Relaxed structures: amorphous SiO2/HfO2 with an oxide layer of 50% Nb and 50% Te

Each slab has the added oxide between SiO2 below and HfO2 above. Learned potentials melted, quenched and relaxed it. DFT then relaxed only its middle, for up to 12 steps.

A slab (Hf24Nb4O114Si24Te4), relaxed in r2SCAN:
170
Lattice="10.5 0 0 0 10.5 0 0 0 30" pbc="T T F"
O 3.696 0.195 5.27
O 1.957 2.213 5.308
O 0.95 10.071 5.357
O 6.264 9.827 5.47
O 7.103 7.134 5.643
Si 2.177 0.62 5.73
O 6.562 4.452 5.738
O 9.173 5.46 5.734
O 8.821 9.131 5.653
O 1.336 4.87 5.824
O 0.394 7.495 5.985
Si 5.102 0.3 6.126
O 3.919 3.954 6.082
Si 7.304 8.705 6.098
Si 10.387 9.056 6.141
O 5.554 1.892 6.246
Si 2.313 3.588 6.174
Si 7.601 5.665 6.18
Si 0.138 5.901 6.335
Si 5.445 3.518 6.54
O 2.238 0.575 7.338
O 4.855 10.169 7.61
O 2.057 3.175 7.721
O 6.982 8.707 7.711
O 10.259 9.547 7.683
O 7.612 5.646 7.803
O 0.058 5.784 7.949
O 5.776 3.847 8.13
Si 1.889 1.726 8.406
O 4.657 7.613 8.516
Si 5.565 8.991 8.476
O 0.335 1.472 8.802
O 2.251 6.845 8.842
Si 6.919 4.729 8.934
Si 10.296 10.442 9.012
Si 0.94 5.975 9.262
O 2.912 1.557 9.628
Si 3.681 6.885 9.601
O 7.974 3.729 9.662
O 8.859 0.053 9.768
O 1.385 4.54 9.919
O 5.757 9.538 9.969
O 0.869 9.756 10.017
O 3.852 5.325 10.136
O 6.436 5.778 10.093
O 0.246 6.818 10.469
Si 2.624 4.623 10.982
O 3.659 7.763 10.977
Si 3.177 1.571 11.22
Si 8.659 0.442 11.343
Si 8.22 3.522 11.257
O 4.661 0.94 11.51
Si 5.678 10.15 11.461
O 8.645 2.033 11.562
O 3.031 3.175 11.614
Si 0.964 9.95 11.626
Si 6.509 5.656 11.718
O 2.058 0.622 11.946
O 9.399 4.466 11.863
Si 0.958 6.96 11.941
O 7.211 10.476 11.878
O 6.838 4.067 11.996
O 2.1 5.772 12.053
O 9.959 10.358 12.134
O 1.385 8.503 12.222
O 7.783 6.474 12.337
O 5.236 6.291 12.45
Si 4.327 7.667 12.477
O 5.227 9.019 12.527
Si 9.084 5.675 12.901
O 10.318 6.675 13.035
O 3.476 7.564 13.849
O 8.75 5.136 14.401
O 4.219 3.651 14.805
O 1.001 4.397 14.754
O 9.125 9.216 14.978
O 1.784 9.423 15.336
O 9.582 2.775 15.438
Te 4.411 6.803 15.535
Te 7.695 8.079 15.46
O 2.342 1.879 15.633
Nb 2.464 3.735 15.846
Te 9.955 4.659 15.836
O 0.169 6.926 15.813
O 6.241 9.165 15.806
O 3.009 5.681 15.986
Nb 0.263 8.708 16.024
Te 5.63 3.479 16.068
O 5.974 5.273 16.311
O 0.096 0.472 16.62
O 7.634 0.599 16.642
O 4.218 0.168 16.893
Hf 2.183 0.352 16.857
Nb 9.125 1.643 16.903
O 4.128 7.789 17.111
O 8.385 8.033 17.213
O 4.215 3.316 17.347
O 1.224 3.67 17.307
Nb 5.94 0.025 17.482
O 8.1 3.137 17.504
O 1.08 9.002 17.774
O 5.938 1.501 18.604
O 2.208 1.282 18.773
O 6.057 9.191 18.782
O 9.738 1.7 18.909
O 6.252 6.73 19.119
Hf 4.459 7.79 19.128
O 9.765 4.291 19.213
O 2.679 6.707 19.191
O 6.277 4.005 19.334
O 9.875 7.171 19.291
Hf 7.949 7.998 19.253
Hf 0.97 3.122 19.358
O 2.803 3.909 19.397
Hf 4.576 2.95 19.471
Hf 8.089 3.157 19.554
Hf 1.218 8.13 19.572
O 3.206 9.257 19.759
O 8.547 9.737 19.815
Hf 2.574 0.455 20.652
Hf 9.665 0.531 20.706
Hf 9.798 5.688 20.743
O 0.817 9.749 20.686
Hf 2.784 5.442 20.797
Hf 6.245 5.542 20.773
O 4.172 1.653 20.955
O 4.549 4.402 21.034
O 0.975 4.473 20.95
O 8.055 4.587 21.013
O 0.949 1.801 21.064
O 8.183 1.856 21.109
O 4.507 6.976 21.079
O 7.96 7.087 21.108
O 1.05 6.958 21.239
O 2.72 0.596 22.827
O 6.224 0.596 22.828
O 9.723 0.596 22.828
O 2.727 5.847 22.828
O 6.229 5.846 22.824
O 9.724 5.845 22.826
O 2.728 3.123 23.027
O 6.23 3.125 23.024
O 9.727 3.124 23.026
O 2.727 8.375 23.022
O 6.226 8.374 23.019
O 9.727 8.373 23.022
Hf 0.976 2.012 23.313
Hf 4.479 2.013 23.312
Hf 7.977 2.011 23.314
Hf 0.977 7.263 23.309
Hf 4.476 7.262 23.307
Hf 7.977 7.262 23.307
Hf 2.728 4.598 24.414
Hf 6.23 4.601 24.412
Hf 9.727 4.598 24.414
Hf 2.726 9.849 24.412
Hf 6.225 9.846 24.411
Hf 9.725 9.848 24.412
O 0.974 0.643 24.786
O 4.474 0.644 24.784
O 7.975 0.644 24.788
O 0.977 3.451 24.841
O 4.481 3.454 24.838
O 7.978 3.455 24.838
O 0.978 5.893 24.782
O 4.479 5.894 24.781
O 7.977 5.897 24.785
O 0.976 8.703 24.834
O 4.477 8.702 24.835
O 7.974 8.703 24.831

A slab (Hf24Nb4O114Si24Te4), relaxed in r2SCAN:
170
Lattice="10.5 0 0 0 10.5 0 0 0 30" pbc="T T F"
O 8.274 3.358 5.231
O 6.327 1.685 5.312
O 5.627 4.313 5.546
O 10.084 5.055 5.64
O 4.597 10.316 5.672
O 1.891 0.118 5.771
Si 6.782 3.162 5.803
O 0.167 2.249 5.945
Si 9.652 3.538 6.087
O 1.067 7.062 6.093
O 9.02 7.674 6.112
O 9.786 10.264 6.072
Si 5.993 0.391 6.24
O 7.184 9.766 6.174
O 3.271 8.268 6.312
O 3.303 5.57 6.387
Si 3.222 9.884 6.392
Si 0.534 0.724 6.474
Si 10.114 6.482 6.45
Si 8.67 9.215 6.603
Si 4.653 4.762 6.812
Si 2.508 6.942 6.804
O 6.888 3.154 7.431
O 4.352 3.371 7.648
O 9.363 3.619 7.67
O 5.704 0.952 7.764
O 5.41 5.811 7.778
O 3.261 10.345 7.944
O 9.987 6.098 8.042
O 0.81 0.624 8.104
Si 5.638 2.513 8.237
O 8.748 9.251 8.224
O 2.224 7.022 8.397
Si 9.175 4.836 8.709
O 6.569 7.898 8.722
Si 2.168 0.381 8.994
O 7.698 5.417 8.973
Si 6.348 6.304 8.978
Si 7.782 8.719 9.391
O 5.926 2.553 9.835
O 2.617 1.692 9.875
O 10.114 4.591 9.977
Si 2.337 6.899 9.976
O 1.554 9.846 10.117
O 7.332 10.034 10.19
O 5.699 6.114 10.434
O 3.1 5.545 10.574
O 8.358 7.724 10.575
O 3.562 7.86 10.569
O 0.929 7.092 10.744
O 8.292 3.2 10.816
Si 4.318 6.511 11.141
Si 6.826 2.607 11.204
O 9.692 0.116 11.278
Si 2.252 2.21 11.409
O 1.134 3.382 11.473
Si 0.769 10.234 11.496
Si 8.088 10.463 11.56
Te 9.817 3.97 11.779
O 7.194 1.22 11.992
O 1.569 0.945 12.172
O 3.55 2.65 12.239
Si 8.212 7.704 12.204
O 6.063 3.483 12.299
Si 0.637 7.433 12.29
O 0.889 9.001 12.542
O 4.568 6.597 12.715
O 9.622 7.127 12.735
O 7.933 9.247 12.651
O 7.146 6.72 12.872
O 9.656 2.529 13.112
O 1.536 6.535 13.271
Nb 4.65 3.474 13.623
Si 5.819 6.421 13.754
O 3.162 4.618 14.075
O 5.736 4.949 14.369
Si 1.855 5.452 14.397
O 0.725 4.319 14.786
O 4.729 2.236 14.934
O 5.663 7.521 14.922
Hf 10.191 2.533 14.998
O 1.037 1.254 15.466
O 8.58 1.575 15.719
O 1.859 6.176 15.885
Te 5.71 9.158 15.884
O 7.597 9.301 15.97
Te 0.16 8.17 16.109
O 1.839 8.936 16.312
O 7.54 5.915 16.599
O 6.245 3.305 16.809
O 3.091 3.432 16.919
O 10.297 3.367 16.985
Hf 1.462 4.48 16.962
O 9.982 9.814 16.959
Hf 1.559 0.34 17.106
Nb 8.075 0.467 17.062
O 3.507 0.633 17.073
O 6.235 0.67 17.115
Nb 4.585 2.224 17.094
O 5.618 8.336 17.552
Nb 6.895 4.777 17.717
O 10.447 7.268 17.738
O 8.57 1.648 18.575
O 5.359 5.409 18.647
O 1.008 1.558 18.666
O 4.746 2.384 18.917
O 1.075 4.506 18.911
O 8.188 9.733 18.91
O 8.42 4.428 18.975
O 1.244 9.497 19.045
Hf 10.033 2.996 19.094
Hf 9.827 8.436 19.358
Te 3.26 8.587 19.406
Hf 6.43 8.688 19.408
O 4.863 10.109 19.523
O 7.904 7.266 19.633
O 2.595 6.832 19.902
O 4.926 7.604 20.282
Hf 4.752 5.601 20.525
O 10.252 6.857 20.512
Hf 1.253 0.563 20.554
Hf 8.238 0.667 20.616
Hf 4.805 1.233 20.62
Hf 1.321 5.506 20.633
Hf 8.443 5.619 20.635
O 2.874 1.61 20.845
O 10.034 1.739 20.752
O 6.713 1.839 20.845
O 10.065 4.343 21.031
O 2.805 9.413 21.046
O 9.992 9.651 21.008
O 3.119 4.544 21.084
O 6.564 4.874 21.076
O 6.86 9.619 21.132
O 1.328 0.366 22.727
O 4.829 0.37 22.729
O 8.319 0.37 22.728
O 1.328 5.617 22.732
O 4.829 5.621 22.733
O 8.32 5.622 22.734
O 1.331 3.091 22.923
O 4.833 3.093 22.928
O 8.331 3.094 22.926
O 1.33 8.34 22.925
O 4.83 8.342 22.929
O 8.329 8.343 22.927
Hf 3.081 4.206 23.214
Hf 6.58 4.211 23.217
Hf 10.081 4.206 23.215
Hf 3.082 9.455 23.212
Hf 6.58 9.46 23.214
Hf 10.081 9.454 23.21
Hf 1.331 1.619 24.31
Hf 4.832 1.62 24.314
Hf 8.329 1.621 24.313
Hf 1.331 6.869 24.315
Hf 4.831 6.87 24.318
Hf 8.329 6.871 24.318
O 3.08 0.324 24.683
O 6.579 0.326 24.69
O 10.078 0.325 24.68
O 3.08 2.765 24.74
O 6.582 2.768 24.741
O 10.082 2.766 24.739
O 3.08 5.575 24.688
O 6.578 5.577 24.696
O 10.079 5.575 24.685
O 3.08 8.017 24.742
O 6.582 8.019 24.743
O 10.081 8.017 24.74

A slab (Hf24Nb4O114Si24Te4), relaxed in r2SCAN:
170
Lattice="10.5 0 0 0 10.5 0 0 0 30" pbc="T T F"
O 10.432 10.447 5.03
O 2.629 0.649 5.13
O 0.204 5.222 5.128
O 2.8 4.302 5.247
O 7.85 9.579 5.153
O 0.784 2.546 5.308
O 8.093 5.905 5.319
O 5.471 4.987 5.359
O 6.049 7.687 5.512
O 9.876 7.841 5.481
O 5.212 10.276 5.527
Si 1.084 0.961 5.611
Si 1.238 4.073 5.709
Si 9.383 9.387 5.723
O 4.524 2.376 5.843
Si 6.55 6.152 5.826
Si 9.622 6.257 5.828
Si 4.257 4.004 5.942
Si 6.425 9.243 5.91
Si 4.026 0.804 5.999
O 1.032 0.646 7.199
O 1.184 4.244 7.321
O 9.28 9.691 7.328
O 6.723 6.075 7.42
O 9.85 6.064 7.447
O 3.598 0.367 7.532
O 4.113 4.438 7.5
O 6.734 9.429 7.513
Si 2.177 0.593 8.321
Si 5.55 4.43 8.349
Si 0.467 5.274 8.341
Si 8.024 10.09 8.276
O 7.815 1.216 8.367
O 5.628 2.714 8.646
O 1.819 9.64 9.036
O 1.436 6.314 9.097
Si 6.947 2.091 9.41
O 10.168 4.381 9.396
O 2.156 1.712 9.493
O 8.005 9.471 9.762
O 5.802 4.936 9.864
O 7.971 3.124 10.145
O 3.785 6.272 10.126
O 6.304 7.441 10.119
O 6.211 1.157 10.456
Si 9.522 3.447 10.523
Si 2.237 6.464 10.492
Si 1.33 9.212 10.505
Si 5.311 6.286 10.625
O 10.344 2.065 10.658
O 10.376 8.53 10.741
Si 7.173 8.602 10.832
Si 1.385 1.615 10.959
O 2.28 7.999 11.07
O 1.377 0.046 11.385
O 1.629 5.418 11.568
O 6.063 9.433 11.667
Si 5.717 0.511 11.816
O 9.672 4.291 11.904
O 8.176 8.04 11.958
O 4.178 0.675 12.145
O 2.007 2.377 12.212
Si 9.765 8.155 12.211
O 5.255 6.373 12.287
Si 0.326 5.243 12.55
O 10.234 6.72 12.752
O 6.674 1.141 12.973
Te 4.239 7.892 13.199
O 10.209 9.245 13.307
Hf 3.128 1.5 13.663
O 4.266 3.302 13.708
O 0.663 4.644 14.014
O 3.033 6.883 14.04
Te 5.827 4.161 14.141
O 2.03 10.37 14.162
Si 6.375 1.031 14.557
Si 0.629 9.69 14.577
O 4.798 0.699 14.801
O 5.395 8.229 14.811
O 6.607 2.63 15.108
O 2.03 2.439 15.293
O 7.359 0.111 15.382
O 1.044 8.262 15.352
O 10.245 0.045 15.6
O 5.346 5.104 15.65
Nb 0.976 3.803 15.68
O 9.642 2.979 15.761
O 2.262 5.245 16.169
Te 4.397 8.932 16.327
O 8.583 5.377 16.599
O 8.693 8.21 16.583
Nb 1.697 7.162 16.668
O 3.812 7.153 16.799
Hf 8.745 10.169 16.828
O 4.128 3.141 17.164
Te 5.655 1.983 17.326
Nb 8.887 3.704 17.305
Hf 4.101 5.08 17.325
O 0.224 6.479 17.479
O 0.371 3.996 17.648
O 5.567 9.089 17.735
O 6.913 3.419 17.824
O 7.443 0.892 17.89
Nb 8.568 6.96 17.945
O 2.018 8.474 18.027
O 6.83 6.449 18.233
O 10.058 10.284 18.478
O 2.493 5.285 18.703
O 9.244 2.421 18.886
O 8.859 5.007 19.083
O 7.847 8.742 19.058
O 5.344 1.848 19.208
O 5.022 4.919 19.186
O 2.166 1.588 19.303
Hf 0.459 5.312 19.397
O 9.816 7.239 19.549
Hf 7.516 1.583 19.789
Hf 5.83 8.614 19.844
Hf 0.276 1.62 19.898
Hf 6.918 5.047 19.877
O 4.141 7.422 19.856
Hf 2.537 8.691 19.924
Hf 9.527 9.217 20.068
O 3.947 10.033 20.077
Hf 3.753 1.647 20.405
O 0.714 3.581 20.51
Hf 3.533 5.445 20.483
O 1.69 6.771 20.534
O 1.049 10.114 20.614
O 6.496 10.422 20.592
O 8.988 0.558 20.722
O 7.104 3.263 20.728
O 6.82 6.913 20.756
O 3.381 3.491 20.959
O 5.162 8.669 22.048
O 4.967 5.525 22.097
O 10.417 5.336 22.226
O 10.286 8.593 22.183
O 0.024 1.667 22.283
O 2.362 8.706 22.296
O 2.379 1.587 22.442
O 5.173 1.74 22.354
O 2.439 5.244 22.356
Hf 1.539 3.451 22.583
O 7.634 4.944 22.645
Hf 1.332 6.906 22.602
Hf 6.365 10.4 22.589
Hf 1.25 10.402 22.666
Hf 6.575 6.771 22.773
O 7.61 8.796 22.817
O 7.684 1.312 23.241
Hf 6.486 3.249 23.732
Hf 3.849 8.678 23.711
Hf 9.213 5.13 23.829
Hf 3.968 5.379 23.865
Hf 9.271 8.471 23.867
Hf 3.901 1.492 23.963
Hf 9.446 1.792 23.962
O 3.125 3.456 24.034
O 0.209 3.455 24.109
O 5.197 7.208 24.147
O 0.019 6.882 24.171
O 2.705 6.996 24.2
O 5.144 10.215 24.159
O 8.079 6.822 24.29
O 2.594 10.339 24.272
O 10.117 10.367 24.315
O 8.296 3.402 24.671
O 5.657 4.735 24.651
O 5.426 2.183 24.971

A slab (Hf24Nb4O114Si24Te4), relaxed in r2SCAN:
170
Lattice="10.5 0 0 0 10.5 0 0 0 30" pbc="T T F"
O 8.019 7.15 5.239
O 6.321 9.27 5.344
O 5.318 6.712 5.491
O 4.869 4.063 5.632
O 8.17 0.663 5.694
Si 6.573 7.713 5.817
O 5.598 1.404 5.866
O 0.346 6.641 5.886
O 3.066 2.214 6.044
Si 6.651 0.181 6.131
O 2.818 5.676 6.138
Si 4.449 5.534 6.232
O 0.367 1.914 6.282
Si 9.285 6.987 6.278
Si 4.62 2.615 6.364
O 8.524 3.012 6.463
Si 9.27 1.555 6.559
O 1.88 10.378 6.609
Si 1.857 1.486 6.841
Si 1.638 6.504 6.888
O 9.398 8.479 6.93
O 8.886 5.684 7.16
O 2.342 7.92 7.208
O 6.735 7.722 7.437
Si 8.494 4.187 7.576
O 6.513 10.289 7.729
O 4.791 5.529 7.827
Si 1.972 9.331 7.843
O 9.37 0.597 7.883
O 4.869 2.918 7.966
Si 9.541 9.507 8.186
O 7.057 4.287 8.276
O 2.27 1.735 8.429
O 1.124 5.967 8.355
Si 6.81 8.898 8.547
O 9.59 3.572 8.604
Si 5.484 4.293 8.621
O 0.569 9.319 8.679
O 3.149 9.835 8.835
O 8.321 9.056 9.171
Si 2.997 0.797 9.581
O 5.763 8.523 9.712
Si 1.171 5.889 9.945
O 4.484 1.084 10.202
Si 9.777 3.688 10.183
O 5.416 4.415 10.216
O 2.469 4.984 10.393
O 10.347 5.163 10.529
O 0.28 2.54 10.619
O 1.258 7.352 10.637
O 2.101 0.858 10.944
O 8.373 3.443 10.898
Si 5.266 8.077 11.196
O 3.67 7.828 11.331
O 5.952 6.656 11.581
Si 5.634 5.075 11.686
Si 1.249 1.97 11.762
Si 2.205 7.537 11.946
Nb 5.211 0.729 11.957
Si 2.72 4.682 11.98
O 6.772 1.782 12.111
O 5.601 9.347 12.139
Si 7.71 3.082 12.308
O 2.041 3.276 12.375
O 4.256 4.703 12.437
O 6.766 4.369 12.605
O 2.116 6.044 12.693
O 0.399 1.291 12.935
O 1.689 8.61 13.002
O 4.062 1.283 13.088
O 8.792 2.804 13.48
O 8.629 0.258 13.949
Si 9.7 1.493 14.005
O 9.393 6.465 14.045
Si 1.712 8.845 14.641
Te 0.438 5.743 14.792
O 7.083 7.752 14.765
O 3.337 9.14 14.877
O 5.853 10.476 14.898
O 0.531 9.852 15.043
O 1.417 7.318 15.306
Nb 7.618 9.723 15.259
O 10.368 2.049 15.405
O 7.125 4.931 15.511
Te 6.23 3.29 15.636
Nb 8.1 6.585 15.763
O 9.065 8.355 16.008
O 4.608 3.962 16.229
Te 4.451 9.899 16.28
O 9.908 5.56 16.354
O 8.493 0.175 16.51
O 1.873 3.735 16.608
O 6.158 9.112 16.855
Nb 10.262 9.469 17.049
Te 0.236 2.979 17.066
O 1.629 9.357 17.116
O 7.007 2.744 17.227
O 3.992 8.253 17.41
O 7.613 6.843 17.614
Hf 3.558 4.413 17.925
O 1.051 1.575 18.032
O 10.456 7.766 18.215
O 2.21 5.849 18.378
Hf 2.182 7.93 18.389
Hf 5.859 7.808 18.464
O 4.971 5.983 18.649
O 9.727 10.259 18.621
O 5.33 0.737 18.794
O 5.006 3.543 19.093
O 8.812 5.033 19.119
Hf 6.591 2.249 19.176
O 2.493 3.482 19.409
Hf 8.926 7.046 19.471
O 7.547 8.687 19.47
O 2.08 9.843 19.571
O 8.567 2.001 19.672
Hf 1.568 1.715 19.984
O 4.752 8.543 19.963
O 1.794 7.354 20.293
Hf 8.656 10.346 20.301
Hf 1.641 5.181 20.394
Hf 5.423 5.045 20.502
Hf 4.883 10.377 20.488
O 0.38 3.319 20.596
Hf 8.917 3.929 20.671
O 9.723 8.573 20.732
O 6.856 3.564 20.774
O 6.768 0.652 20.95
O 6.921 6.287 20.909
O 0.065 0.613 21.036
O 3.307 1.081 21.031
O 10.242 5.917 20.992
Hf 1.094 9.036 21.011
O 3.486 5.607 21.07
O 1.634 4.853 22.673
O 5.129 4.855 22.676
O 8.639 4.857 22.675
O 1.629 10.104 22.668
O 5.139 10.105 22.669
O 8.634 10.107 22.668
O 1.638 2.133 22.856
O 5.132 2.133 22.861
O 8.635 2.132 22.862
O 1.635 7.379 22.866
O 5.134 7.381 22.863
O 8.632 7.382 22.864
Hf 3.384 1.015 23.147
Hf 6.884 1.016 23.15
Hf 10.386 1.014 23.148
Hf 3.384 6.262 23.158
Hf 6.883 6.265 23.155
Hf 10.383 6.263 23.158
Hf 1.636 3.597 24.254
Hf 5.133 3.598 24.256
Hf 8.637 3.598 24.255
Hf 1.634 8.848 24.253
Hf 5.135 8.85 24.252
Hf 8.634 8.853 24.253
O 3.38 4.889 24.632
O 6.884 4.891 24.626
O 10.388 4.891 24.632
O 3.381 10.139 24.615
O 6.886 10.145 24.624
O 10.383 10.143 24.623
O 3.384 2.445 24.681
O 10.387 2.448 24.675
O 6.884 2.451 24.677
O 3.386 7.699 24.684
O 6.882 7.702 24.681
O 10.382 7.701 24.681

A slab (Hf24Nb4O114Si24Te4), relaxed in r2SCAN:
170
Lattice="10.5 0 0 0 10.5 0 0 0 30" pbc="T T F"
O 5.676 0.878 5.197
O 5.989 3.707 5.33
O 4.788 8.552 5.413
O 7.83 5.786 5.605
O 5.156 6.067 5.96
Si 5.198 10.013 6.016
Si 5.959 2.256 6.08
Si 6.423 5.077 6.106
O -0.001 6.681 6.052
O 2.629 6.923 6.092
Si 4.192 7.309 6.319
O 2.158 2.069 6.474
O 1.403 4.589 6.469
Si 8.938 6.659 6.46
O 8.448 8.192 6.453
O 8.978 0.225 6.688
O 7.445 2.252 6.703
O 3.774 10.405 6.686
Si 1.363 6.176 6.792
O 10.113 2.678 6.995
O 6.44 9.789 7.038
O 4.737 2.256 7.18
Si 1.163 3.161 7.156
Si 8.029 9.513 7.246
Si 3.377 1.341 7.27
Si 8.837 1.728 7.3
O 6.666 4.734 7.7
O 4.245 7.67 7.917
O 8.926 6.031 7.97
O 1.363 6.406 8.42
O 6.693 7.176 8.541
O 1.645 3.34 8.711
Si 7.486 5.762 8.654
O 2.813 1.052 8.767
O 8.643 1.626 8.908
O 8.263 9.516 8.856
Si 5.213 7.354 9.157
Si 8.442 0.291 9.819
Si 2.547 2.352 9.801
O 3.828 3.403 9.803
O 4.923 5.93 9.829
Si 1.22 6.161 9.999
O 5.154 8.669 10.112
O 7.702 5.609 10.294
O 0.105 5.068 10.434
Si 3.975 4.821 10.532
O 7.085 0.083 10.745
O 2.591 5.656 10.7
O 0.804 7.576 10.722
O 9.75 0.287 10.756
O 2.947 1.25 11.109
O 1.487 2.961 11.215
Si 6.232 9.256 11.185
Si 0.199 3.932 11.583
O 7.136 7.97 11.557
O 9.313 3.138 11.675
Si 7.781 6.477 11.691
O 4.698 4.467 11.909
O 9.28 6.811 12.217
Si 0.134 7.704 12.2
Si 10.015 0.276 12.36
O 5.302 9.755 12.444
Si 2.255 1.789 12.496
Te 3.399 9.49 12.541
Te 7.715 2.431 12.69
O 10.4 9.234 12.665
O 0.698 1.26 12.866
O 7.072 5.613 12.888
O 8.603 0.694 13.078
O 0.521 4.534 13.07
O 3.059 2.983 13.303
Si 4.578 3.572 13.264
O 1.193 7.149 13.301
O 5.737 2.464 13.447
O 2.974 0.531 13.468
O 3.521 8.593 14.169
O 4.894 4.779 14.333
Si 6.183 5.757 14.27
O 8.371 2.909 14.369
O 5.739 7.3 14.38
Nb 0.969 5.67 14.525
O 2.079 4.492 15.409
O 9.936 5.813 15.521
O 7.031 5.49 15.606
Nb 4.928 8.544 15.56
O 6.401 9.576 15.866
O 9.187 10.402 15.884
Hf 9.088 1.884 15.994
O 1.984 6.902 16.031
O 3.787 10.131 16.336
Hf 8.463 5.622 16.839
O 0.334 2.019 16.924
O 8.575 3.598 17.021
O 4.188 4.326 17.116
Nb 2.592 5.517 17.08
O 4.607 7.577 17.084
Hf 7.929 9.734 17.189
Te 2.187 9.999 17.196
O 7.775 1.308 17.537
O 8.262 7.634 17.488
O 1.148 4.703 17.912
O 2.471 1.076 18.203
Te 4.535 2.756 18.171
Hf 1.072 2.739 18.588
O 3.075 6.339 18.846
O 2.905 9.188 18.807
O 6.354 9.456 18.837
O 9.314 9.536 18.846
Hf 7.993 2.919 18.894
O 8.191 5.185 18.872
O 6.035 3.653 18.958
O 3.032 3.354 19.216
O 6.431 6.944 19.221
Hf 4.633 7.841 19.227
O 9.865 3.239 19.455
Nb 8.335 7.704 19.529
O 10.027 6.92 19.594
O 4.605 1.192 19.99
O 7.975 1.214 20.202
O 0.957 1.279 20.173
Hf 2.708 0.072 20.398
Hf 6.242 0.101 20.441
Hf 9.815 0.049 20.491
Hf 3.056 5.101 20.511
Hf 9.661 5.116 20.474
Hf 6.365 5.325 20.507
O 4.57 6.526 20.772
O 1.12 4.453 20.889
O 4.503 9.257 20.869
O 7.927 3.913 20.97
O 4.651 4.05 21.04
O 8.087 9.166 20.967
O 1.056 9.406 20.959
O 8.04 6.505 21.061
O 2.804 5.188 22.596
O 6.302 5.191 22.596
O 9.795 5.192 22.596
O 2.803 10.438 22.597
O 6.303 10.442 22.597
O 9.796 10.443 22.598
O 2.808 2.662 22.788
O 6.308 2.665 22.793
O 9.807 2.667 22.794
O 2.809 7.913 22.789
O 6.309 7.916 22.794
O 9.806 7.917 22.794
Hf 1.058 3.779 23.08
Hf 4.558 3.78 23.08
Hf 8.056 3.782 23.083
Hf 1.058 9.029 23.081
Hf 4.559 9.03 23.082
Hf 8.056 9.033 23.085
Hf 2.808 1.193 24.18
Hf 6.308 1.194 24.183
Hf 9.807 1.196 24.183
Hf 2.808 6.442 24.179
Hf 6.308 6.443 24.182
Hf 9.807 6.446 24.181
O 1.054 5.15 24.548
O 1.06 2.341 24.607
O 4.556 2.341 24.607
O 8.059 2.345 24.609
O 4.557 5.149 24.552
O 8.053 5.152 24.555
O 1.06 7.591 24.606
O 4.557 7.591 24.608
O 8.059 7.594 24.609
O 1.054 10.4 24.55
O 4.558 10.4 24.553
O 8.053 10.403 24.557
